Relaxed point defects in Al2SiS (I-42d)

Each is one defect in a periodic cell, named by the atoms that it adds and removes. Nearby atoms may have rearranged, and its site needn't be the most stable one. Unless it was free, the lattice is the bulk crystal's, which may come from another functional.

Al in place of one S atom (Al25S11Si12, charge -2, atomic moments summing to 0.3 μB), relaxed in r2SCAN:
48
Lattice="2.7728 -8.3184 -5.6315 2.7728 8.3184 -5.6315 8.3184 -2.7728 5.6315" pbc="T T T"
Si 5.513 -2.856 -8.525
Al 6.812 -1.34 -7.178
Al 4.203 1.266 -7.207
Al 4.123 -4.146 -7.061
S 5.524 -5.567 -5.683
Si 8.199 -2.716 -5.688
S 11.042 -0.039 -5.667
Si 2.884 2.683 -5.686
Si 13.814 -2.783 -5.594
S 5.547 5.525 -5.614
Al 5.517 -0.002 -5.471
Al 6.926 -4.169 -4.258
Al 9.579 -1.376 -4.268
Al 4.121 -6.912 -4.24
Al 12.443 -4.193 -4.215
Al 4.109 -1.551 -4.195
Al 4.152 4.088 -4.241
Al 6.957 1.471 -4.138
S 5.562 -8.312 -2.911
Si 8.292 -5.579 -2.857
Si 2.749 -5.503 -2.866
S 10.977 -2.802 -2.932
S 5.529 -2.886 -2.76
Si 2.733 -0.091 -2.808
Si 8.366 0.044 -2.781
S 11.084 2.774 -2.799
S 5.554 2.849 -2.73
Al 9.678 -4.19 -1.453
Al 6.936 -1.379 -1.478
Al 4.144 1.341 -1.472
Al 9.7 -9.732 -1.421
Al 6.894 -6.92 -1.421
Al 4.159 -4.253 -1.364
Al 1.35 -1.371 -1.355
Al 9.766 1.329 -1.354
Al 6.901 4.235 -1.361
Si 5.544 -0.02 -0.065
Si 10.996 -5.6 -0.042
S 8.343 -2.753 -0.033
S 8.304 2.762 -0.019
Si 5.6 -5.53 0.054
Al 9.66 -6.946 1.36
Al 6.959 -4.124 1.392
Al 4.198 -1.384 1.377
Al 9.789 -1.418 1.379
Al 6.899 1.359 1.368
Si 5.544 -2.777 2.81
S 8.317 -0.036 2.761

S in place of one Si atom (Al64S33Si31, charge +2), relaxed in r2SCAN:
128
Lattice="11.0912 11.0912 0 -11.0912 11.0912 0 0 11.0912 11.2629" pbc="T T T"
S -2.74 2.743 0.004
Si -5.542 5.555 0.008
Si 0.002 5.568 0.006
S -2.774 8.321 0
S 2.771 8.319 0
S 8.346 8.351 0.001
Si 0.004 11.097 0.001
S -2.772 13.865 0
S 2.774 13.861 -0.001
Si 0.006 16.625 0.007
S 0.002 22.182 0.004
Al -1.378 4.196 1.405
Al -4.173 6.948 1.411
Al 1.371 6.949 1.416
Al -6.893 9.712 1.39
Al -1.369 9.711 1.403
Al 4.158 9.71 1.403
Al -9.695 12.538 1.446
Al -4.16 12.478 1.41
Al 1.369 12.477 1.41
Al 6.889 12.479 1.404
Al -1.372 15.24 1.408
Al 4.172 15.244 1.399
Al -6.908 15.264 1.428
Al -4.186 18.014 1.439
Al 1.377 17.993 1.413
Al -1.407 20.744 1.443
S -8.357 11.096 2.748
S -2.776 5.549 2.818
S 2.765 5.544 2.819
Si -5.549 8.332 2.82
Si -0.007 8.328 2.817
Si 5.527 8.329 2.815
S -2.77 11.092 2.818
S 2.769 11.091 2.82
S 8.349 11.087 2.76
Si -5.538 13.863 2.813
Si 0.002 13.866 2.816
Si 5.54 13.871 2.822
Si 11.039 13.853 2.8
S -2.768 16.635 2.821
S 2.775 16.635 2.816
Si 0.041 19.434 2.797
Al -1.381 6.953 4.226
Al -4.149 9.697 4.227
Al 1.384 9.691 4.217
Al -6.915 12.507 4.234
Al -1.383 12.495 4.216
Al 4.15 12.491 4.225
Al -9.697 15.214 4.202
Al -4.158 15.231 4.234
Al 1.381 15.236 4.223
Al 6.929 15.241 4.225
Al -6.936 18.04 4.233
Al 4.16 18.044 4.222
Al -1.394 18.062 4.201
Al -4.181 20.763 4.239
Al 1.392 20.8 4.238
Al -1.395 23.572 4.245
Si -2.764 8.322 5.637
Si 2.767 8.33 5.635
S 0.004 11.093 5.637
Si -2.76 13.863 5.635
Si 2.777 13.88 5.635
Si 8.314 13.871 5.632
S -11.089 16.615 5.613
S -5.547 16.634 5.631
S 5.546 16.642 5.632
S -0.002 16.658 5.611
Si -2.762 19.423 5.63
Si 2.782 19.422 5.628
S -0.003 22.181 5.627
Si 2.77 24.949 5.627
S -5.524 11.095 5.651
S 5.523 11.09 5.652
Al -1.379 9.703 7.029
Al 1.387 12.491 7.019
Al -6.949 15.246 7.034
Al -1.417 15.273 7.031
Al 4.147 15.26 7.046
Al -9.673 18.005 7.024
Al -4.142 18.025 7.025
Al 1.396 18.04 7.032
Al 6.946 18.031 7.039
Al 4.144 20.807 7.044
Al -4.145 23.569 7.038
Al 1.4 23.569 7.041
Al -1.394 26.336 7.045
Al -4.121 12.487 7.058
Al -6.965 20.786 7.067
Al -1.403 20.801 7.053
S 5.548 13.869 8.45
Si 2.765 16.649 8.44
Si 8.32 16.646 8.441
S -5.545 19.41 8.447
S -0.003 19.412 8.447
Si -2.773 22.194 8.448
Si 2.763 22.185 8.445
S 5.547 24.949 8.447
S 0.001 24.951 8.448
Si 2.765 27.717 8.448
Si 2.755 11.143 8.46
S -0.004 13.831 8.508
Si -2.771 16.654 8.451
S 5.544 19.412 8.451
Si 8.336 22.143 8.465
S 0.008 30.533 8.513
Al -1.44 12.494 9.822
Al -4.17 15.278 9.834
Al -6.925 17.998 9.831
Al -9.649 20.789 9.816
Al 1.384 15.297 9.865
Al -1.385 18.024 9.859
Al 4.148 18.013 9.858
Al -4.147 20.813 9.852
Al 1.383 20.817 9.857
Al 6.901 20.813 9.857
Al -6.9 23.561 9.854
Al -1.384 23.552 9.859
Al 4.145 23.554 9.85
Al 1.385 26.344 9.858
Al -4.146 26.362 9.859
Al -1.383 29.074 9.869
S 2.744 13.83 11.258
Si 5.548 16.644 11.256
Si -5.525 22.191 11.256
Si 5.531 22.188 11.26
S 2.734 30.529 11.261

Si in place of one S atom (Al64S31Si33, charge -2), relaxed in r2SCAN:
128
Lattice="11.0912 11.0912 0 -11.0912 11.0912 0 0 11.0912 11.2629" pbc="T T T"
S -2.772 2.775 0.004
Si -5.542 5.554 0.001
Si -5.559 11.095 0.011
Si 5.565 11.096 0.014
S -8.325 13.858 0.009
Si -5.544 16.634 0
S -2.772 19.403 0.006
S 2.772 19.407 0.006
Si 0.001 22.186 0.025
Al -1.35 4.184 1.394
Al -4.17 6.942 1.408
Al 1.377 6.934 1.407
Al -6.925 9.723 1.42
Al -1.361 9.707 1.386
Al 4.175 9.7 1.394
Al -4.177 12.481 1.403
Al 1.365 12.479 1.396
Al 6.926 12.468 1.427
Al -6.917 15.248 1.406
Al -1.377 15.247 1.396
Al 4.172 15.251 1.4
Al -4.18 18.018 1.412
Al 1.35 18.006 1.403
Al -1.357 20.785 1.446
Al -9.74 12.484 1.46
S 2.767 5.539 2.812
S -2.775 5.557 2.81
Si -5.55 8.322 2.811
Si -0.006 8.321 2.812
Si 5.534 8.318 2.813
S -8.296 11.09 2.797
S -2.769 11.086 2.811
S 2.77 11.09 2.811
S 8.287 11.079 2.791
Si -5.548 13.863 2.815
Si -0.001 13.869 2.812
Si 5.543 13.873 2.81
Si 11.042 13.889 2.825
S -2.775 16.629 2.809
S 2.772 16.626 2.811
Si 0.036 19.391 2.825
Al -1.381 6.941 4.229
Al -4.165 9.687 4.225
Al 1.388 9.684 4.219
Al -6.953 12.504 4.221
Al -1.389 12.499 4.219
Al 4.166 12.496 4.223
Al -9.704 15.195 4.235
Al -4.159 15.234 4.215
Al 1.381 15.242 4.228
Al 6.915 15.254 4.23
Al -6.94 18.033 4.215
Al 4.175 18.025 4.229
Al -1.394 18.072 4.231
Al -4.147 20.762 4.219
Al 1.37 20.813 4.27
Al -1.383 23.546 4.259
Si -2.768 8.321 5.632
Si 2.777 8.323 5.632
S -5.546 11.088 5.625
S -0.001 11.089 5.631
S 5.544 11.086 5.62
Si -2.771 13.869 5.633
Si 2.776 13.869 5.629
Si 8.304 13.901 5.599
S -5.548 16.634 5.619
S 0.001 16.636 5.638
S 5.545 16.636 5.642
Si 2.796 19.384 5.602
Si -0.003 22.19 5.629
S 0.002 27.726 5.64
Si -8.284 13.887 5.665
Si -2.803 19.393 5.66
Al -1.405 9.703 7.049
Al -4.152 12.475 7.03
Al 1.405 12.482 7.04
Al -6.929 15.268 7.04
Al -1.403 15.259 7.042
Al -9.687 18.02 7.037
Al -4.163 18.008 7.029
Al 1.418 18.039 7.039
Al 6.947 18.026 7.044
Al -6.94 20.801 7.04
Al -1.362 20.805 6.996
Al 4.111 20.791 7.038
Al -4.105 23.572 7.021
Al 1.367 23.558 6.998
Al -1.412 26.323 7.046
Al 4.15 15.243 7.051
Si -2.778 11.099 8.449
Si 2.77 11.092 8.449
Si 2.77 16.631 8.447
Si 8.317 16.64 8.447
Si -2.793 22.143 8.434
Si 2.795 22.23 8.439
S -5.543 24.947 8.45
S -5.533 13.865 8.456
S -0.004 13.858 8.452
Si -8.318 16.642 8.452
Si -2.778 16.643 8.45
S -5.555 19.408 8.453
S 0.009 19.382 8.469
S 5.548 19.405 8.457
S -0.002 24.98 8.47
S 0 30.501 8.454
Al -1.37 18.017 9.838
Al 1.399 20.828 9.81
Al -1.392 23.534 9.81
Al 1.375 26.35 9.84
Al -1.388 12.453 9.872
Al -4.153 15.268 9.86
Al 1.392 15.266 9.865
Al -6.937 18.014 9.859
Al 4.16 17.999 9.854
Al -9.706 20.821 9.873
Al -4.176 20.837 9.863
Al 6.935 20.807 9.861
Al 4.181 23.535 9.866
Al -6.935 23.558 9.861
Al -4.16 26.356 9.853
Al -1.392 29.093 9.863
Si 0.004 16.658 11.249
Si 0.008 22.186 11.238
S -2.772 19.409 11.256
S 2.775 19.408 11.253
S -2.772 24.946 11.253
S 2.777 24.954 11.258
Si 0.004 27.715 11.251
